Relaxed structures from a DFT study of the gas-phase reaction Zr(N(CH3)2)4 + Si(NH2)4 → Zr(NHSi(NH2)3)(N(CH3)2)3 + HN(CH3)2; second reactant: a molecular model of an amino group, surface modeled: silicon nitride

They can include metastable forms and fragments. Learned potentials proposed many of the starting structures.

A free molecule (6 C, 25 H, 7 N, 1 Si and 1 Zr atoms, singlet), relaxed in ωB97X-D3(BJ):
40
pbc="F F F"
Zr 0.149 0.135 -0.075
C 1.281 -2.633 0.956
H 2.09 -3.187 0.437
H 0.329 -2.966 0.509
H 1.29 -2.968 2.015
N 1.439 -1.203 0.829
C 2.731 -0.747 1.297
H 2.876 -0.937 2.38
H 3.566 -1.244 0.761
H 2.841 0.337 1.13
C -1.657 2.468 0.726
H -1.458 3.534 0.492
H -2.395 2.452 1.556
H -2.142 2.028 -0.163
N -0.448 1.744 1.051
C 0.256 2.288 2.188
H -0.363 2.279 3.109
H 0.574 3.337 2.018
H 1.164 1.698 2.398
C 1.703 2.516 -1.536
H 1.457 2.84 -2.569
H 1.088 3.107 -0.84
H 2.766 2.783 -1.361
N 1.463 1.106 -1.335
C 2.261 0.28 -2.217
H 2.042 0.472 -3.288
H 3.349 0.444 -2.07
H 2.065 -0.791 -2.029
N -1.212 -0.619 -1.504
H -1.22 -0.481 -2.502
Si -2.382 -1.49 -0.66
N -2.386 -3.149 -1.065
H -1.606 -3.581 -1.531
H -3.083 -3.803 -0.752
N -1.736 -1.153 0.96
H -1.477 -1.962 1.509
H -2.267 -0.528 1.554
N -4.04 -1.023 -0.643
H -4.299 -0.11 -0.298
H -4.611 -1.27 -1.438

The products' complex (8 C, 32 H, 8 N, 1 Si and 1 Zr atoms, singlet), relaxed in ωB97X-D3(BJ):
50
pbc="F F F"
Zr 0.011 -0.095 -0.198
C 1.702 2.085 1.766
H 1.702 1.256 2.487
H 2.536 2.769 2.01
H 0.761 2.647 1.859
N 1.804 1.544 0.41
C 1.925 2.597 -0.602
H 2.799 3.251 -0.424
H 1.011 3.206 -0.584
H 2.004 2.135 -1.595
C -1.461 1.918 -1.771
H -2.55 1.904 -1.982
H -1.079 2.912 -2.09
H -0.996 1.174 -2.437
N -1.167 1.63 -0.381
C -1.791 2.597 0.482
H -1.6 2.371 1.542
H -1.426 3.631 0.296
H -2.894 2.629 0.348
C 0.662 -0.766 -3.186
H 0.986 -0.026 -3.949
H -0.439 -0.76 -3.159
H 0.971 -1.766 -3.555
N 1.21 -0.486 -1.875
C 2.643 -0.66 -1.872
H 3.053 -0.596 -0.85
H 3.173 0.092 -2.496
H 2.938 -1.656 -2.263
C -2.931 -1.202 -0.647
H -3.138 -0.161 -0.357
H -3.398 -1.377 -1.639
H -3.458 -1.87 0.07
N -1.506 -1.438 -0.667
C -1.184 -2.787 -1.079
H -0.093 -2.941 -1.076
H -1.551 -3.006 -2.103
H -1.631 -3.555 -0.411
N -0.832 -0.054 2.111
H -0.591 0.759 2.663
H -1.836 -0.174 2.153
Si 0.138 -1.51 2.464
N 1.188 -1.308 1.17
H 1.832 -2.03 0.883
H 2.617 0.938 0.374
N 0.923 -1.511 3.985
H 0.469 -1.725 4.857
H 1.884 -1.237 4.087
N -1.031 -2.772 2.553
H -0.747 -3.659 2.942
H -1.611 -2.914 1.738

The reactants' complex (8 C, 32 H, 8 N, 1 Si and 1 Zr atoms, singlet), relaxed in ωB97X-D3(BJ):
50
pbc="F F F"
Zr 0.407 0.164 -0.361
C -0.596 0.124 -3.248
H -0.067 -0.832 -3.104
H -0.159 0.616 -4.141
H -1.654 -0.11 -3.495
N -0.482 0.951 -2.064
C -1.13 2.228 -2.243
H -2.211 2.123 -2.477
H -1.052 2.844 -1.333
H -0.676 2.811 -3.07
C -1.308 1.232 2.203
H -0.353 1.084 2.72
H -1.341 2.291 1.896
H -2.117 1.08 2.942
N -1.456 0.349 1.043
C -2.714 0.723 0.391
H -2.88 0.171 -0.542
H -3.587 0.546 1.046
H -2.715 1.794 0.128
C 2.7 -0.501 -1.964
H 2.67 -0.928 -2.987
H 2.432 0.568 -2.056
H 3.751 -0.54 -1.613
N 1.793 -1.179 -1.058
C 2.084 -2.579 -0.897
H 3.106 -2.747 -0.495
H 1.37 -3.049 -0.203
H 2.029 -3.129 -1.86
C 2.81 1.382 1.091
H 2.818 1.538 2.192
H 3.082 0.332 0.9
H 3.616 2.018 0.672
N 1.52 1.687 0.506
C 1.156 3.069 0.71
H 1.113 3.339 1.787
H 0.165 3.285 0.28
H 1.876 3.763 0.231
N -0.759 -3.351 1.544
H -1.457 -4.007 1.215
H -0.478 -3.653 2.47
Si -1.188 -1.602 1.385
N 0.501 -1.092 1.72
H 1.15 -1.863 1.795
H 0.699 -0.413 2.438
N -1.164 -1.693 -0.408
H -1.954 -1.372 -0.947
H -0.852 -2.585 -0.765
N -2.543 -1.613 2.445
H -2.834 -2.455 2.911
H -3.118 -0.82 2.67
